Relaxed structures from a DFT study of these cases:
- a single Rh adatom on bare GaN(10-10)
- a 2-atom Rh cluster on bare GaN(10-10)
- a 3-atom Rh cluster on bare GaN(10-10)
- a 4-atom Rh cluster on bare GaN(10-10)
- a 5-atom Rh cluster on bare GaN(10-10)
- a 6-atom Rh cluster on bare GaN(10-10)

They can include metastable forms and reference structures, such as a clean host or a free molecule. Learned potentials proposed many of the starting structures, and made any amorphous part.

A slab (Ga48N48Rh, net moment 1 μB), relaxed in r2SCAN+rVV10 with the first 48 atoms held:
97
Lattice="10.8451 0 0 -4.9375 9.0948 0 0 0 27.6" pbc="T T F"
N 8.517 0.959 2
N 0.464 2.475 2
N 3.256 3.991 2
N 6.048 5.507 2
N -2.005 7.022 2
N 0.787 8.538 2
Ga 1.319 0.9 2.248
Ga 4.111 2.416 2.248
Ga 6.903 3.932 2.248
Ga -1.15 5.448 2.248
Ga 1.642 6.964 2.248
Ga 4.434 8.479 2.248
Ga 6.825 0.746 2.797
Ga -1.228 2.262 2.797
Ga 1.564 3.778 2.797
Ga 4.356 5.293 2.797
Ga -3.697 6.809 2.797
Ga -0.904 8.325 2.797
N 3.105 0.939 2.882
N 5.898 2.455 2.882
N -2.156 3.97 2.882
N 0.637 5.486 2.882
N 3.429 7.002 2.882
N -4.624 8.518 2.882
N 7.118 0.207 4.729
N -0.935 1.723 4.729
N 1.857 3.238 4.729
N 4.649 4.754 4.729
N -3.404 6.27 4.729
N -0.612 7.786 4.729
Ga -0.011 0.02 4.779
Ga 2.781 1.536 4.779
Ga 5.573 3.052 4.779
Ga -2.48 4.567 4.779
Ga 0.312 6.083 4.779
Ga 3.105 7.599 4.779
N 1.699 0.199 5.649
Ga 8.215 1.514 5.622
N 4.491 1.715 5.649
Ga 0.162 3.03 5.622
N 7.284 3.231 5.649
Ga 2.955 4.546 5.622
N -0.77 4.747 5.649
Ga 5.747 6.062 5.622
N 2.023 6.263 5.649
Ga -2.306 7.578 5.622
N 4.815 7.778 5.649
Ga 0.486 9.093 5.622
Ga 1.401 0.758 7.522
N 8.528 0.962 7.467
Ga 4.173 2.267 7.491
N 0.452 2.47 7.498
Ga 6.995 3.798 7.491
N 3.247 3.983 7.48
Ga -1.075 5.302 7.522
N 6.059 5.51 7.48
Ga 1.711 6.819 7.507
N -1.994 7.03 7.498
Ga 4.518 8.343 7.507
N 0.779 8.53 7.467
Ga 6.816 0.763 8.329
N 5.887 2.474 8.335
Ga 4.333 5.336 8.319
N 3.101 0.971 8.435
Ga 9.583 2.277 8.392
Ga 1.538 3.806 8.359
N 8.665 3.991 8.434
N 0.617 5.513 8.419
Ga -3.706 6.846 8.36
N 3.417 7.022 8.374
Ga -0.899 8.362 8.392
N -4.636 8.548 8.419
N 7.149 0.148 10.129
Ga 5.571 3.057 10.166
N 4.651 4.75 10.209
N 9.885 1.693 10.302
N 1.867 3.203 10.265
N -3.38 6.242 10.266
Ga 3.127 7.559 10.297
N -0.573 7.79 10.301
Ga 2.809 1.499 10.365
Ga 8.381 4.524 10.364
Ga 0.322 6.059 10.358
Ga -4.934 9.093 10.357
Ga 0.075 3.16 10.901
Ga 2.873 4.691 10.871
Ga 5.67 6.208 10.871
Ga -2.367 7.722 10.901
Ga 5.467 0.107 11.042
Ga 8.1 1.538 11.039
N 4.549 1.756 11.097
N 7.219 3.204 11.098
N 2.029 6.266 11.126
N 4.81 7.775 11.128
N 1.706 0.2 11.157
N -0.775 4.741 11.157
Rh 6.161 1.958 12.619

A slab (Ga48N48Rh, net moment 1 μB), relaxed in r2SCAN+rVV10 with the first 48 atoms held:
97
Lattice="10.8451 0 0 -4.9375 9.0948 0 0 0 27.6" pbc="T T F"
N 8.517 0.959 2
N 0.464 2.475 2
N 3.256 3.991 2
N 6.048 5.507 2
N -2.005 7.022 2
N 0.787 8.538 2
Ga 1.319 0.9 2.248
Ga 4.111 2.416 2.248
Ga 6.903 3.932 2.248
Ga -1.15 5.448 2.248
Ga 1.642 6.964 2.248
Ga 4.434 8.479 2.248
Ga 6.825 0.746 2.797
Ga -1.228 2.262 2.797
Ga 1.564 3.778 2.797
Ga 4.356 5.293 2.797
Ga -3.697 6.809 2.797
Ga -0.904 8.325 2.797
N 3.105 0.939 2.882
N 5.898 2.455 2.882
N -2.156 3.97 2.882
N 0.637 5.486 2.882
N 3.429 7.002 2.882
N -4.624 8.518 2.882
N 7.118 0.207 4.729
N -0.935 1.723 4.729
N 1.857 3.238 4.729
N 4.649 4.754 4.729
N -3.404 6.27 4.729
N -0.612 7.786 4.729
Ga -0.011 0.02 4.779
Ga 2.781 1.536 4.779
Ga 5.573 3.052 4.779
Ga -2.48 4.567 4.779
Ga 0.312 6.083 4.779
Ga 3.105 7.599 4.779
N 1.699 0.199 5.649
Ga 8.215 1.514 5.622
N 4.491 1.715 5.649
Ga 0.162 3.03 5.622
N 7.284 3.231 5.649
Ga 2.955 4.546 5.622
N -0.77 4.747 5.649
Ga 5.747 6.062 5.622
N 2.023 6.263 5.649
Ga -2.306 7.578 5.622
N 4.815 7.778 5.649
Ga 0.486 9.093 5.622
Ga 1.393 0.761 7.504
N 8.519 0.956 7.485
Ga 4.184 2.281 7.497
N 0.469 2.479 7.479
Ga 6.98 3.794 7.504
N 3.256 3.99 7.473
Ga -1.071 5.301 7.514
N 6.042 5.505 7.479
Ga 1.722 6.817 7.51
N -2.004 7.019 7.485
Ga 4.514 8.333 7.514
N 0.79 8.534 7.479
Ga -1.239 2.293 8.349
Ga 7.128 6.836 8.349
Ga 6.814 0.759 8.352
N 3.106 0.954 8.396
N 5.884 2.462 8.396
Ga 1.556 3.829 8.369
N 8.67 3.993 8.409
Ga 4.318 5.329 8.369
N 0.617 5.524 8.406
N 3.408 7.039 8.406
Ga -0.91 8.341 8.352
N -4.633 8.546 8.409
N 1.852 3.215 10.206
N 4.671 4.745 10.206
N 7.116 0.169 10.271
Ga 2.736 1.513 10.265
N 9.916 1.693 10.252
Ga 5.617 3.077 10.265
Ga -2.457 4.538 10.344
N -3.382 6.249 10.252
N -0.579 7.768 10.271
Ga 5.909 9.08 10.344
Ga 0.383 6.027 10.36
Ga 3.114 7.509 10.36
Ga 5.352 0.131 10.932
Ga 8.136 1.65 10.881
Ga 0.091 3.176 10.867
Ga 5.664 6.201 10.867
Ga -2.376 7.718 10.881
N 1.709 0.204 11.145
N 4.464 1.765 11.137
N 7.275 3.226 11.145
N -0.769 4.748 11.138
N 4.814 7.779 11.139
Ga 2.96 4.536 11.211
N 2.066 6.183 11.15
Rh 3.88 2.838 12.759

A slab (Ga48N48Rh, net moment 1 μB), relaxed in PBEsol with the first 48 atoms held:
97
Lattice="10.8451 0 0 -4.9375 9.0948 0 0 0 27.6" pbc="T T F"
N 8.517 0.959 2
N 0.464 2.475 2
N 3.256 3.991 2
N 6.048 5.507 2
N -2.005 7.022 2
N 0.787 8.538 2
Ga 1.319 0.9 2.248
Ga 4.111 2.416 2.248
Ga 6.903 3.932 2.248
Ga -1.15 5.448 2.248
Ga 1.642 6.964 2.248
Ga 4.434 8.479 2.248
Ga 6.825 0.746 2.797
Ga -1.228 2.262 2.797
Ga 1.564 3.778 2.797
Ga 4.356 5.293 2.797
Ga -3.697 6.809 2.797
Ga -0.904 8.325 2.797
N 3.105 0.939 2.882
N 5.898 2.455 2.882
N -2.156 3.97 2.882
N 0.637 5.486 2.882
N 3.429 7.002 2.882
N -4.624 8.518 2.882
N 7.118 0.207 4.729
N -0.935 1.723 4.729
N 1.857 3.238 4.729
N 4.649 4.754 4.729
N -3.404 6.27 4.729
N -0.612 7.786 4.729
Ga -0.011 0.02 4.779
Ga 2.781 1.536 4.779
Ga 5.573 3.052 4.779
Ga -2.48 4.567 4.779
Ga 0.312 6.083 4.779
Ga 3.105 7.599 4.779
N 1.699 0.199 5.649
Ga 8.215 1.514 5.622
N 4.491 1.715 5.649
Ga 0.162 3.03 5.622
N 7.284 3.231 5.649
Ga 2.955 4.546 5.622
N -0.77 4.747 5.649
Ga 5.747 6.062 5.622
N 2.023 6.263 5.649
Ga -2.306 7.578 5.622
N 4.815 7.778 5.649
Ga 0.486 9.093 5.622
Ga 1.402 0.759 7.527
N 8.528 0.963 7.469
Ga 4.171 2.266 7.493
N 0.451 2.471 7.501
Ga 6.996 3.8 7.493
N 3.246 3.983 7.482
Ga -1.077 5.301 7.527
N 6.06 5.511 7.482
Ga 1.71 6.819 7.51
N -1.994 7.03 7.501
Ga 4.518 8.344 7.51
N 0.777 8.53 7.469
Ga 6.817 0.761 8.336
N 5.888 2.472 8.335
Ga 4.332 5.337 8.324
N 3.103 0.973 8.448
Ga 9.583 2.276 8.404
Ga 1.538 3.806 8.37
N 8.662 3.991 8.448
N 0.616 5.514 8.427
Ga -3.706 6.847 8.37
N 3.417 7.024 8.379
Ga -0.898 8.361 8.404
N -4.637 8.55 8.428
N 7.153 0.143 10.136
Ga 5.568 3.062 10.16
N 4.65 4.753 10.213
N 9.883 1.691 10.315
N 1.868 3.202 10.278
N -3.379 6.24 10.277
Ga 3.128 7.555 10.304
N -0.572 7.791 10.315
Ga 2.807 1.498 10.381
Ga 8.383 4.526 10.381
Ga 0.322 6.059 10.368
Ga -4.933 9.093 10.368
Ga 0.071 3.163 10.909
Ga 2.871 4.695 10.877
Ga 5.667 6.214 10.877
Ga -2.369 7.726 10.909
Ga 5.473 0.109 11.056
Ga 8.095 1.534 11.055
N 4.552 1.764 11.116
N 7.208 3.207 11.117
N 4.806 7.78 11.149
N 1.703 0.203 11.185
N -0.774 4.746 11.184
N 2.026 6.27 11.15
Rh 6.14 2 12.573

A slab (Ga48N48Rh, net moment 1 μB), relaxed in rev-vdW-DF2 with the first 48 atoms held:
97
Lattice="10.8451 0 0 -4.9375 9.0948 0 0 0 27.6" pbc="T T F"
N 8.517 0.959 2
N 0.464 2.475 2
N 3.256 3.991 2
N 6.048 5.507 2
N -2.005 7.022 2
N 0.787 8.538 2
Ga 1.319 0.9 2.248
Ga 4.111 2.416 2.248
Ga 6.903 3.932 2.248
Ga -1.15 5.448 2.248
Ga 1.642 6.964 2.248
Ga 4.434 8.479 2.248
Ga 6.825 0.746 2.797
Ga -1.228 2.262 2.797
Ga 1.564 3.778 2.797
Ga 4.356 5.293 2.797
Ga -3.697 6.809 2.797
Ga -0.904 8.325 2.797
N 3.105 0.939 2.882
N 5.898 2.455 2.882
N -2.156 3.97 2.882
N 0.637 5.486 2.882
N 3.429 7.002 2.882
N -4.624 8.518 2.882
N 7.118 0.207 4.729
N -0.935 1.723 4.729
N 1.857 3.238 4.729
N 4.649 4.754 4.729
N -3.404 6.27 4.729
N -0.612 7.786 4.729
Ga -0.011 0.02 4.779
Ga 2.781 1.536 4.779
Ga 5.573 3.052 4.779
Ga -2.48 4.567 4.779
Ga 0.312 6.083 4.779
Ga 3.105 7.599 4.779
N 1.699 0.199 5.649
Ga 8.215 1.514 5.622
N 4.491 1.715 5.649
Ga 0.162 3.03 5.622
N 7.284 3.231 5.649
Ga 2.955 4.546 5.622
N -0.77 4.747 5.649
Ga 5.747 6.062 5.622
N 2.023 6.263 5.649
Ga -2.306 7.578 5.622
N 4.815 7.778 5.649
Ga 0.486 9.093 5.622
Ga 1.403 0.755 7.547
N 8.528 0.964 7.484
Ga 4.173 2.263 7.511
N 0.452 2.471 7.516
Ga 6.998 3.797 7.511
N 3.246 3.984 7.497
Ga -1.075 5.298 7.547
N 6.059 5.512 7.497
Ga 1.711 6.816 7.528
N -1.995 7.031 7.516
Ga 4.52 8.341 7.529
N 0.777 8.532 7.485
Ga 6.82 0.756 8.372
Ga 9.586 2.273 8.437
N 5.888 2.471 8.368
Ga 1.54 3.802 8.404
Ga 4.335 5.333 8.358
Ga -3.704 6.842 8.404
N 3.416 7.025 8.417
Ga -0.897 8.357 8.437
N 3.102 0.973 8.486
N 8.663 3.991 8.486
N 0.616 5.514 8.467
N -4.636 8.55 8.467
N 7.149 0.148 10.187
Ga 5.574 3.052 10.209
N 1.868 3.201 10.324
N 4.651 4.75 10.258
N -3.379 6.242 10.325
Ga 2.813 1.496 10.436
N 9.886 1.691 10.36
Ga 8.381 4.52 10.436
Ga 0.323 6.053 10.423
Ga 3.129 7.554 10.357
N -0.572 7.788 10.36
Ga -4.929 9.09 10.423
Ga 0.077 3.154 10.999
Ga 2.879 4.685 10.965
Ga 5.671 6.201 10.966
Ga -2.363 7.717 10.999
Ga 5.475 0.096 11.14
Ga 8.104 1.525 11.138
N 4.561 1.765 11.188
N 7.204 3.2 11.189
N 2.026 6.271 11.222
N 4.806 7.78 11.224
N 1.705 0.206 11.261
N -0.779 4.745 11.261
Rh 6.149 1.982 12.698

A slab (Ga48N48Rh2), relaxed in r2SCAN+rVV10 with the first 48 atoms held:
98
Lattice="10.8451 0 0 -4.9375 9.0948 0 0 0 27.6" pbc="T T F"
N 8.517 0.959 2
N 0.464 2.475 2
N 3.256 3.991 2
N 6.048 5.507 2
N -2.005 7.022 2
N 0.787 8.538 2
Ga 1.319 0.9 2.248
Ga 4.111 2.416 2.248
Ga 6.903 3.932 2.248
Ga -1.15 5.448 2.248
Ga 1.642 6.964 2.248
Ga 4.434 8.479 2.248
Ga 6.825 0.746 2.797
Ga -1.228 2.262 2.797
Ga 1.564 3.778 2.797
Ga 4.356 5.293 2.797
Ga -3.697 6.809 2.797
Ga -0.904 8.325 2.797
N 3.105 0.939 2.882
N 5.898 2.455 2.882
N -2.156 3.97 2.882
N 0.637 5.486 2.882
N 3.429 7.002 2.882
N -4.624 8.518 2.882
N 7.118 0.207 4.729
N -0.935 1.723 4.729
N 1.857 3.238 4.729
N 4.649 4.754 4.729
N -3.404 6.27 4.729
N -0.612 7.786 4.729
Ga -0.011 0.02 4.779
Ga 2.781 1.536 4.779
Ga 5.573 3.052 4.779
Ga -2.48 4.567 4.779
Ga 0.312 6.083 4.779
Ga 3.105 7.599 4.779
N 1.699 0.199 5.649
Ga 8.215 1.514 5.622
N 4.491 1.715 5.649
Ga 0.162 3.03 5.622
N 7.284 3.231 5.649
Ga 2.955 4.546 5.622
N -0.77 4.747 5.649
Ga 5.747 6.062 5.622
N 2.023 6.263 5.649
Ga -2.306 7.578 5.622
N 4.815 7.778 5.649
Ga 0.486 9.093 5.622
Ga 1.402 0.757 7.511
N 8.515 0.953 7.482
Ga 4.187 2.273 7.513
N 0.469 2.474 7.482
Ga 6.971 3.799 7.49
N 3.264 3.995 7.488
Ga -1.076 5.318 7.49
N 6.046 5.507 7.462
Ga 1.721 6.822 7.513
N -2.004 7.025 7.462
Ga 4.509 8.331 7.511
N 0.779 8.534 7.488
Ga -3.732 6.874 8.348
Ga 6.815 0.757 8.358
N 3.091 0.974 8.415
Ga -1.226 2.258 8.352
N 5.905 2.475 8.412
Ga 1.56 3.792 8.358
N -2.152 3.964 8.373
Ga 4.359 5.343 8.381
N 0.615 5.491 8.412
N 3.407 7.034 8.415
Ga -0.947 8.35 8.381
N -4.654 8.572 8.397
N -3.405 6.272 10.113
Ga -2.502 4.609 10.176
N 4.651 4.727 10.234
N -0.59 7.77 10.234
N 7.157 0.19 10.279
N -0.915 1.685 10.286
Ga 5.52 3.021 10.286
N 1.85 3.196 10.279
Ga 0.368 6.111 10.286
Ga 2.785 1.436 10.37
Ga 3.186 7.541 10.37
Ga -4.88 8.989 10.37
Ga 5.348 0.127 10.88
Ga 8.164 1.631 10.94
Ga 0.092 3.136 10.94
Ga 2.888 4.679 10.88
N 7.279 3.279 11.145
N -0.807 4.777 11.146
N 1.742 0.108 11.154
N 4.498 1.71 11.151
Ga 5.798 6.062 11.18
N 2.023 6.254 11.151
Ga -2.334 7.535 11.18
N 4.868 7.693 11.154
Rh 7.005 4.491 12.706
Rh -1.675 5.666 12.706

A slab (Ga48N48Rh2), relaxed in PBEsol with the first 48 atoms held:
98
Lattice="10.8451 0 0 -4.9375 9.0948 0 0 0 27.6" pbc="T T F"
N 8.517 0.959 2
N 0.464 2.475 2
N 3.256 3.991 2
N 6.048 5.507 2
N -2.005 7.022 2
N 0.787 8.538 2
Ga 1.319 0.9 2.248
Ga 4.111 2.416 2.248
Ga 6.903 3.932 2.248
Ga -1.15 5.448 2.248
Ga 1.642 6.964 2.248
Ga 4.434 8.479 2.248
Ga 6.825 0.746 2.797
Ga -1.228 2.262 2.797
Ga 1.564 3.778 2.797
Ga 4.356 5.293 2.797
Ga -3.697 6.809 2.797
Ga -0.904 8.325 2.797
N 3.105 0.939 2.882
N 5.898 2.455 2.882
N -2.156 3.97 2.882
N 0.637 5.486 2.882
N 3.429 7.002 2.882
N -4.624 8.518 2.882
N 7.118 0.207 4.729
N -0.935 1.723 4.729
N 1.857 3.238 4.729
N 4.649 4.754 4.729
N -3.404 6.27 4.729
N -0.612 7.786 4.729
Ga -0.011 0.02 4.779
Ga 2.781 1.536 4.779
Ga 5.573 3.052 4.779
Ga -2.48 4.567 4.779
Ga 0.312 6.083 4.779
Ga 3.105 7.599 4.779
N 1.699 0.199 5.649
Ga 8.215 1.514 5.622
N 4.491 1.715 5.649
Ga 0.162 3.03 5.622
N 7.284 3.231 5.649
Ga 2.955 4.546 5.622
N -0.77 4.747 5.649
Ga 5.747 6.062 5.622
N 2.023 6.263 5.649
Ga -2.306 7.578 5.622
N 4.815 7.778 5.649
Ga 0.486 9.093 5.622
Ga 1.403 0.758 7.514
N 8.514 0.954 7.486
Ga 4.188 2.273 7.517
N 0.47 2.474 7.486
Ga 6.972 3.799 7.494
N 3.264 3.997 7.493
Ga -1.076 5.318 7.494
N 6.046 5.508 7.466
Ga 1.72 6.821 7.517
N -2.004 7.025 7.466
Ga 4.508 8.331 7.514
N 0.778 8.535 7.493
Ga 6.816 0.757 8.367
N 3.09 0.976 8.425
Ga -1.225 2.256 8.362
N 5.905 2.477 8.423
Ga 1.56 3.791 8.367
N -2.151 3.963 8.38
Ga 4.359 5.343 8.389
N 0.614 5.492 8.423
Ga -3.733 6.877 8.351
N 3.406 7.035 8.425
Ga -0.948 8.35 8.39
N -4.656 8.576 8.404
N -3.405 6.273 10.116
Ga -2.502 4.608 10.185
N 4.652 4.727 10.246
N -0.59 7.768 10.246
N 7.159 0.187 10.289
N -0.912 1.68 10.297
Ga 5.519 3.018 10.3
N 1.851 3.193 10.29
Ga 0.371 6.111 10.299
Ga 2.785 1.432 10.382
Ga 3.189 7.539 10.382
Ga -4.879 8.986 10.38
Ga 5.346 0.133 10.886
Ga 2.884 4.684 10.886
Ga 8.166 1.63 10.959
Ga 0.092 3.135 10.959
N 1.739 0.109 11.178
N 4.494 1.714 11.175
N 7.276 3.282 11.172
N -0.808 4.781 11.171
Ga 5.801 6.063 11.189
N 2.023 6.26 11.175
Ga -2.336 7.533 11.189
N 4.869 7.696 11.178
Rh 7.024 4.492 12.697
Rh -1.686 5.651 12.697

A slab (Ga48N48Rh2), relaxed in rev-vdW-DF2 with the first 48 atoms held:
98
Lattice="10.8451 0 0 -4.9375 9.0948 0 0 0 27.6" pbc="T T F"
N 8.517 0.959 2
N 0.464 2.475 2
N 3.256 3.991 2
N 6.048 5.507 2
N -2.005 7.022 2
N 0.787 8.538 2
Ga 1.319 0.9 2.248
Ga 4.111 2.416 2.248
Ga 6.903 3.932 2.248
Ga -1.15 5.448 2.248
Ga 1.642 6.964 2.248
Ga 4.434 8.479 2.248
Ga 6.825 0.746 2.797
Ga -1.228 2.262 2.797
Ga 1.564 3.778 2.797
Ga 4.356 5.293 2.797
Ga -3.697 6.809 2.797
Ga -0.904 8.325 2.797
N 3.105 0.939 2.882
N 5.898 2.455 2.882
N -2.156 3.97 2.882
N 0.637 5.486 2.882
N 3.429 7.002 2.882
N -4.624 8.518 2.882
N 7.118 0.207 4.729
N -0.935 1.723 4.729
N 1.857 3.238 4.729
N 4.649 4.754 4.729
N -3.404 6.27 4.729
N -0.612 7.786 4.729
Ga -0.011 0.02 4.779
Ga 2.781 1.536 4.779
Ga 5.573 3.052 4.779
Ga -2.48 4.567 4.779
Ga 0.312 6.083 4.779
Ga 3.105 7.599 4.779
N 1.699 0.199 5.649
Ga 8.215 1.514 5.622
N 4.491 1.715 5.649
Ga 0.162 3.03 5.622
N 7.284 3.231 5.649
Ga 2.955 4.546 5.622
N -0.77 4.747 5.649
Ga 5.747 6.062 5.622
N 2.023 6.263 5.649
Ga -2.306 7.578 5.622
N 4.815 7.778 5.649
Ga 0.486 9.093 5.622
Ga 1.404 0.753 7.533
N 8.514 0.954 7.5
Ga 4.189 2.27 7.536
N 0.47 2.474 7.5
Ga 6.972 3.795 7.511
N 3.263 3.997 7.507
Ga -1.073 5.315 7.511
N 6.046 5.509 7.482
Ga 1.723 6.819 7.536
N -2.006 7.026 7.482
Ga 4.511 8.328 7.533
N 0.778 8.535 7.507
Ga 6.818 0.754 8.401
Ga -1.223 2.253 8.395
Ga 1.561 3.788 8.401
N -2.152 3.964 8.414
Ga 4.36 5.338 8.423
Ga -3.729 6.869 8.392
Ga -0.944 8.346 8.423
N -4.654 8.573 8.444
N 3.09 0.975 8.463
N 5.905 2.477 8.459
N 0.614 5.492 8.459
N 3.406 7.035 8.463
Ga -2.498 4.601 10.23
N -3.405 6.272 10.175
N 7.156 0.189 10.335
N -0.913 1.682 10.341
Ga 5.522 3.017 10.349
N 1.851 3.196 10.335
N 4.654 4.731 10.294
Ga 0.37 6.107 10.349
N -0.596 7.769 10.294
Ga 2.787 1.434 10.435
Ga 3.186 7.539 10.435
Ga -4.88 8.988 10.433
Ga 5.348 0.123 10.975
Ga 8.173 1.616 11.048
Ga 0.1 3.121 11.048
Ga 2.891 4.676 10.975
N 7.281 3.285 11.242
N -0.813 4.778 11.242
N 1.737 0.117 11.251
N 4.495 1.718 11.251
Ga 5.8 6.06 11.272
N 2.018 6.261 11.251
Ga -2.334 7.532 11.272
N 4.863 7.702 11.251
Rh 7.015 4.476 12.802
Rh -1.668 5.65 12.802

A slab (Ga48N48Rh3, net moment 1 μB), relaxed in r2SCAN+rVV10 with the first 48 atoms held:
99
Lattice="10.8451 0 0 -4.9375 9.0948 0 0 0 27.6" pbc="T T F"
N 8.517 0.959 2
N 0.464 2.475 2
N 3.256 3.991 2
N 6.048 5.507 2
N -2.005 7.022 2
N 0.787 8.538 2
Ga 1.319 0.9 2.248
Ga 4.111 2.416 2.248
Ga 6.903 3.932 2.248
Ga -1.15 5.448 2.248
Ga 1.642 6.964 2.248
Ga 4.434 8.479 2.248
Ga 6.825 0.746 2.797
Ga -1.228 2.262 2.797
Ga 1.564 3.778 2.797
Ga 4.356 5.293 2.797
Ga -3.697 6.809 2.797
Ga -0.904 8.325 2.797
N 3.105 0.939 2.882
N 5.898 2.455 2.882
N -2.156 3.97 2.882
N 0.637 5.486 2.882
N 3.429 7.002 2.882
N -4.624 8.518 2.882
N 7.118 0.207 4.729
N -0.935 1.723 4.729
N 1.857 3.238 4.729
N 4.649 4.754 4.729
N -3.404 6.27 4.729
N -0.612 7.786 4.729
Ga -0.011 0.02 4.779
Ga 2.781 1.536 4.779
Ga 5.573 3.052 4.779
Ga -2.48 4.567 4.779
Ga 0.312 6.083 4.779
Ga 3.105 7.599 4.779
N 1.699 0.199 5.649
Ga 8.215 1.514 5.622
N 4.491 1.715 5.649
Ga 0.162 3.03 5.622
N 7.284 3.231 5.649
Ga 2.955 4.546 5.622
N -0.77 4.747 5.649
Ga 5.747 6.062 5.622
N 2.023 6.263 5.649
Ga -2.306 7.578 5.622
N 4.815 7.778 5.649
Ga 0.486 9.093 5.622
Ga 1.379 0.758 7.495
N 8.52 0.958 7.478
Ga 4.189 2.272 7.484
N 0.441 2.47 7.492
Ga 6.99 3.804 7.495
N 3.258 3.987 7.48
Ga -1.082 5.301 7.515
N 6.065 5.523 7.491
Ga 1.715 6.831 7.505
N -2.006 7.019 7.478
Ga 4.52 8.342 7.515
N 0.785 8.542 7.471
Ga 1.535 3.814 8.333
Ga 4.342 5.338 8.333
Ga 6.818 0.76 8.376
N 3.087 0.956 8.361
Ga 9.575 2.275 8.401
N 5.893 2.479 8.36
N 8.66 3.992 8.442
N 0.62 5.508 8.389
Ga -3.684 6.852 8.4
N 3.419 7.027 8.389
Ga -0.911 8.339 8.376
N -4.627 8.555 8.443
N 7.148 0.158 10.204
Ga 2.765 1.52 10.202
Ga 5.594 3.058 10.201
N 1.854 3.223 10.231
N 4.663 4.749 10.231
N -0.586 7.734 10.204
N 9.888 1.686 10.296
Ga 0.33 6.038 10.318
N -3.362 6.269 10.294
Ga 3.133 7.56 10.318
Ga -2.454 4.551 10.36
Ga 5.897 9.084 10.361
N 4.506 1.688 10.894
Ga 0.072 3.154 10.896
Ga 2.878 4.689 10.868
Ga 5.693 6.205 10.897
Ga 0.496 9.076 11.027
N 1.733 0.236 11.119
Ga 8.144 1.502 11.145
N 7.233 3.222 11.117
N 2.024 6.26 11.119
Ga -2.256 7.63 11.143
N -0.765 4.739 11.155
N 4.818 7.77 11.156
Rh 4.684 1.366 12.821
Rh 2.543 0.107 12.967
Rh 6.903 2.482 12.969

A slab (Ga48N48Rh3, net moment 1 μB), relaxed in r2SCAN+rVV10 with the first 48 atoms held:
99
Lattice="10.8451 0 0 -4.9375 9.0948 0 0 0 27.6" pbc="T T F"
N 8.517 0.959 2
N 0.464 2.475 2
N 3.256 3.991 2
N 6.048 5.507 2
N -2.005 7.022 2
N 0.787 8.538 2
Ga 1.319 0.9 2.248
Ga 4.111 2.416 2.248
Ga 6.903 3.932 2.248
Ga -1.15 5.448 2.248
Ga 1.642 6.964 2.248
Ga 4.434 8.479 2.248
Ga 6.825 0.746 2.797
Ga -1.228 2.262 2.797
Ga 1.564 3.778 2.797
Ga 4.356 5.293 2.797
Ga -3.697 6.809 2.797
Ga -0.904 8.325 2.797
N 3.105 0.939 2.882
N 5.898 2.455 2.882
N -2.156 3.97 2.882
N 0.637 5.486 2.882
N 3.429 7.002 2.882
N -4.624 8.518 2.882
N 7.118 0.207 4.729
N -0.935 1.723 4.729
N 1.857 3.238 4.729
N 4.649 4.754 4.729
N -3.404 6.27 4.729
N -0.612 7.786 4.729
Ga -0.011 0.02 4.779
Ga 2.781 1.536 4.779
Ga 5.573 3.052 4.779
Ga -2.48 4.567 4.779
Ga 0.312 6.083 4.779
Ga 3.105 7.599 4.779
N 1.699 0.199 5.649
Ga 8.215 1.514 5.622
N 4.491 1.715 5.649
Ga 0.162 3.03 5.622
N 7.284 3.231 5.649
Ga 2.955 4.546 5.622
N -0.77 4.747 5.649
Ga 5.747 6.062 5.622
N 2.023 6.263 5.649
Ga -2.306 7.578 5.622
N 4.815 7.778 5.649
Ga 0.486 9.093 5.622
N 3.255 3.993 7.447
Ga 1.382 0.759 7.498
N 8.537 0.969 7.491
Ga 4.18 2.288 7.48
N 0.457 2.473 7.472
Ga 6.988 3.802 7.498
Ga -1.084 5.3 7.517
N 6.053 5.511 7.472
Ga 1.72 6.82 7.511
N -2.024 7.011 7.491
Ga 4.522 8.343 7.517
N 0.789 8.535 7.486
Ga 6.839 0.745 8.35
Ga 1.535 3.84 8.341
Ga 4.32 5.352 8.341
N 3.111 0.931 8.369
Ga -1.217 2.296 8.41
N 5.901 2.446 8.369
N 8.662 3.986 8.444
N 0.603 5.535 8.4
Ga 7.114 6.819 8.41
N 3.406 7.057 8.4
Ga -0.912 8.313 8.35
N -4.622 8.55 8.444
N 1.861 3.233 10.111
N 4.652 4.748 10.112
Ga 2.751 1.557 10.173
Ga 5.572 3.088 10.172
N 7.144 0.167 10.288
N 9.906 1.69 10.296
N -3.374 6.255 10.296
N -0.593 7.742 10.288
Ga -2.382 4.567 10.359
Ga 0.382 5.958 10.373
Ga 3.172 7.473 10.373
Ga 5.844 9.033 10.359
Ga 5.379 0.081 10.912
Ga 8.15 1.633 10.948
Ga -2.37 7.697 10.948
N 4.485 1.727 11.06
Ga 2.967 4.524 11.086
N 2.074 6.169 11.138
N 1.706 0.257 11.19
Ga 0.238 3.039 11.2
N 7.232 3.257 11.19
N -0.713 4.658 11.175
Ga 5.699 6.004 11.2
N 4.859 7.683 11.175
Rh 1.704 1.612 12.714
Rh 3.922 2.766 12.657
Rh 6.098 3.998 12.714
